Relaxed crystal structures

Ba3(BO3)As (P63/mmc), relaxed in r2SCAN0:
{"group": "P6_3/mmc", "cell": {"a": 5.512, "c": 13.903}, "sites": [["Ba", "2b", 0, 0, 0.25], ["Ba", "4f", "1/3", "2/3", 0.6024], ["B", "2c", "1/3", "2/3", 0.25], ["As", "2a", 0, 0, 0], ["O", "6h", 0.4778, 0.9556, 0.25]]}

BaBiBS4 (P-1), relaxed in r2SCAN:
{"group": "P-1", "cell": {"a": 8.207, "b": 6.279, "c": 7.668, "alpha": 90.35, "beta": 100.47, "gamma": 67.06}, "sites": [["Ba", "2i", 0.3635, 0.8173, 0.1915], ["Bi", "2i", 0.9076, 0.5692, 0.2414], ["B", "2i", 0.2077, 0.8906, 0.6549], ["S", "2i", 0.0696, 0.9762, 0.8202], ["S", "2i", 0.6832, 0.6598, 0.9534], ["S", "2i", 0.282, 0.0986, 0.5702], ["S", "2i", 0.2731, 0.6081, 0.5699]]}

Ba(BF4)F (P21/m), relaxed in r2SCAN:
{"group": "P2_1/m", "cell": {"a": 4.484, "b": 4.984, "c": 8.541, "beta": 90.06}, "sites": [["Ba", "2e", 0.7475, 0.25, 0.1609], ["B", "2e", 0.8493, 0.25, 0.6403], ["F", "2e", 0.7634, 0.25, 0.4858], ["F", "2e", 0.1597, 0.25, 0.6565], ["F", "2e", 0.2479, 0.25, -0.0156], ["F", "4f", 0.7397, 0.4789, 0.7193]]}

Ba(BF4)2 (C2/m), no spin, relaxed in r2SCAN:
{"group": "I2/m", "cell": {"a": 4.748, "b": 5.026, "c": 11.625, "beta": 90.28}, "sites": [["Ba", "2a", 0, 0, 0], ["B", "4i", 0.0603, 0, 0.348], ["F", "4i", 0.0869, 0, 0.2292], ["F", "4i", 0.3314, 0, 0.4003], ["F", "8j", 0.9189, 0.2289, 0.3846]]}
